Relaxed surfaces of KB5C (P4mm)

Miller indices refer to the conventional cell with roughly a = 4.2 Å, c = 4.0 Å. A slab's termination, or an adsorbate's site, needn't be the most stable one. Unless it was free, the lattice is the bulk crystal's, which may come from another functional.

A (110) slab (40 B, 8 C and 8 K atoms), relaxed in r2SCAN+rVV10:
56
Lattice="5.9371 0 0 0 7.9072 0 0 0 27.4341" pbc="T T F"
K 0 0.053 7.568
C 2.969 0.71 8.189
B 2.969 7.185 8.196
B 2.189 1.84 8.873
B 3.748 1.84 8.873
B 2.221 5.817 8.882
B 3.716 5.817 8.882
B 0.847 2.006 9.843
B 5.09 2.006 9.843
B 0.848 5.962 9.825
B 5.089 5.962 9.825
B 0 3.247 10.737
C 0 4.836 10.725
B 0 7.201 10.739
C 0 0.886 10.75
K 2.969 3.914 10.781
K 2.969 0.008 10.931
B 0.881 2.008 11.609
B 5.056 2.008 11.609
B 0.881 5.954 11.593
B 5.056 5.954 11.593
B 2.089 1.995 12.847
B 3.848 1.995 12.847
B 2.091 5.939 12.834
B 3.846 5.939 12.834
K 0 0.033 13.717
C 2.969 0.869 13.72
B 2.969 3.223 13.718
K 0 3.987 13.717
C 2.969 4.823 13.714
B 2.969 7.176 13.717
B 2.091 1.985 14.6
B 3.846 1.985 14.6
B 2.089 5.949 14.587
B 3.848 5.949 14.587
B 0.881 2 15.841
B 5.056 2 15.841
B 0.881 5.962 15.826
B 5.056 5.962 15.826
K 2.969 3.962 16.503
C 0 0.882 16.709
B 0 3.247 16.695
C 0 4.84 16.684
B 0 7.201 16.697
K 2.969 7.867 16.653
B 0.848 2.008 17.609
B 5.089 2.008 17.609
B 0.847 5.959 17.591
B 5.09 5.959 17.591
B 2.221 1.863 18.552
B 3.716 1.863 18.552
B 2.189 5.794 18.562
B 3.748 5.794 18.562
B 2.969 3.231 19.238
C 2.969 4.664 19.245
K 0 4.006 19.866

A (112) slab (35 B, 7 C and 7 K atoms), relaxed in r2SCAN+rVV10 with the first 18 atoms held:
49
Lattice="5.9371 0 0 0 7.133 0 0 0 26.5811" pbc="T T F"
B 2.969 4.797 11.202
C 0 1.441 11.517
B 2.093 6.211 11.745
B 3.844 6.211 11.745
K 2.969 1.909 12.22
B 2.093 4.754 12.716
B 3.844 4.754 12.716
B 0 2.326 12.847
C 2.969 6.103 13.162
B 0.876 3.741 13.391
B 5.061 3.741 13.391
K 0 6.571 13.865
B 0.876 2.283 14.361
B 5.061 2.283 14.361
B 2.969 6.989 14.492
C 0 3.632 14.808
B 2.093 1.27 15.036
B 3.844 1.27 15.036
B 0.809 5.04 8.04
B 5.128 5.04 8.04
B 2.969 2.741 8.121
B 2.072 4.076 8.401
B 3.865 4.076 8.401
C 0 6.197 8.45
K 2.969 6.909 8.649
B 2.027 2.561 9.452
B 3.91 2.561 9.452
B 0 0.139 9.559
C 2.969 3.864 9.837
B 0.868 1.536 10.103
B 5.069 1.536 10.103
K 0 4.35 10.677
B 0.879 0.095 11.077
B 5.058 0.095 11.077
K 2.969 4.167 15.426
B 2.091 6.935 16.037
B 3.846 6.935 16.037
B 0 4.513 16.121
C 2.969 1.194 16.453
B 0.879 5.907 16.71
B 5.058 5.907 16.71
B 2.969 2.278 17.541
K 0 1.528 17.587
B 0.838 4.438 17.651
B 5.099 4.438 17.651
C 0 5.814 18.143
B 2.212 3.645 18.213
B 3.725 3.645 18.213
K 2.969 6.4 19.086

A (100) slab (40 B, 8 C and 8 K atoms), relaxed in r2SCAN+rVV10:
56
Lattice="5.7667 0 0 0.3457 5.7564 0 0 0 32.3525" pbc="T T F"
K 0.365 5.736 7.523
B 0.18 2.872 8.729
B 3.235 5.749 8.729
B 3.809 0.845 9.867
B 2.041 0.908 9.908
C 0.961 2.049 9.921
B 5.041 2.004 9.867
B 1.105 3.717 9.874
B 5.084 3.773 9.908
B 2.336 4.877 9.874
C 4.009 4.92 9.921
B 0.177 2.872 11.11
B 3.235 5.752 11.11
K 5.761 0.006 11.971
K 3.051 2.884 11.969
B 2.881 0.004 12.844
B 5.936 2.88 12.844
B 2.034 0.902 14.08
B 3.785 0.85 14.077
B 5.037 2.029 14.077
C 0.94 2.064 14.079
B 1.075 3.728 14.076
B 5.091 3.78 14.08
B 2.327 4.907 14.076
C 3.996 4.942 14.079
B 2.882 0.001 15.315
B 5.939 2.879 15.315
K 5.757 0.011 16.176
K 3.046 2.889 16.176
B 2.882 0.001 17.038
B 5.939 2.879 17.038
B 3.785 0.85 18.276
B 2.034 0.902 18.273
B 5.037 2.029 18.276
C 0.94 2.064 18.273
B 1.075 3.728 18.275
B 5.09 3.78 18.273
B 2.326 4.907 18.275
C 3.996 4.942 18.273
B 2.879 0.002 19.509
B 5.938 2.882 19.509
K 5.761 0.006 20.383
K 3.051 2.884 20.382
B 0.179 2.874 21.242
B 3.233 5.75 21.242
B 2.028 0.895 22.445
C 0.953 2.042 22.432
B 5.097 3.786 22.445
C 4.017 4.927 22.432
B 3.815 0.839 22.479
B 5.046 1.998 22.479
B 1.099 3.723 22.485
B 2.33 4.883 22.485
B 0.178 2.871 23.624
B 3.236 5.75 23.624
K 3.076 2.858 24.83

A (110) slab (60 B, 12 C and 12 K atoms), relaxed in r2SCAN+rVV10 with the first 34 atoms held:
84
Lattice="5.9371 0 0 0 7.9072 0 0 0 33.3712" pbc="T T F"
K 0 0.006 13.717
C 2.969 0.85 13.717
B 2.969 3.206 13.717
K 0 3.96 13.717
C 2.969 4.804 13.717
B 2.969 7.159 13.717
B 2.093 1.969 14.593
B 3.844 1.969 14.593
B 2.093 5.923 14.593
B 3.844 5.923 14.593
B 0.876 1.969 15.81
B 5.061 1.969 15.81
B 0.876 5.923 15.81
B 5.061 5.923 15.81
K 2.969 0.006 16.686
C 0 0.85 16.686
B 0 3.206 16.686
K 2.969 3.96 16.686
C 0 4.804 16.686
B 0 7.159 16.686
B 0.876 1.969 17.561
B 5.061 1.969 17.561
B 0.876 5.923 17.561
B 5.061 5.923 17.561
B 2.093 1.969 18.778
B 3.844 1.969 18.778
B 2.093 5.923 18.778
B 3.844 5.923 18.778
K 0 0.006 19.654
C 2.969 0.85 19.654
B 2.969 3.206 19.654
K 0 3.96 19.654
C 2.969 4.804 19.654
B 2.969 7.159 19.654
K 0 0.033 7.57
C 2.969 0.69 8.188
B 2.969 7.164 8.197
B 2.189 1.821 8.87
B 3.748 1.821 8.87
B 2.221 5.796 8.883
B 3.716 5.796 8.883
B 0.847 1.986 9.84
B 5.09 1.986 9.84
B 0.849 5.941 9.827
B 5.088 5.941 9.827
C 0 0.866 10.748
B 0 3.227 10.736
C 0 4.815 10.727
B 0 7.18 10.738
K 2.969 3.894 10.781
K 2.969 7.893 10.931
B 0.881 1.988 11.605
B 5.056 1.988 11.605
B 0.881 5.934 11.595
B 5.056 5.934 11.595
B 2.09 1.977 12.842
B 3.847 1.977 12.842
B 2.091 5.919 12.837
B 3.846 5.919 12.837
B 2.091 1.966 20.534
B 3.846 1.966 20.534
B 2.09 5.93 20.529
B 3.847 5.93 20.529
B 0.881 1.98 21.776
B 5.056 1.98 21.776
B 0.881 5.941 21.766
B 5.056 5.941 21.766
K 2.969 3.94 22.44
C 0 0.862 22.644
B 0 3.227 22.633
C 0 4.82 22.623
B 0 7.18 22.635
K 2.969 7.847 22.59
B 0.849 1.988 23.544
B 5.088 1.988 23.544
B 0.847 5.94 23.531
B 5.09 5.94 23.531
B 2.221 1.842 24.488
B 3.716 1.842 24.488
B 2.189 5.774 24.501
B 3.748 5.774 24.501
B 2.969 3.211 25.174
C 2.969 4.644 25.183
K 0 3.987 25.801
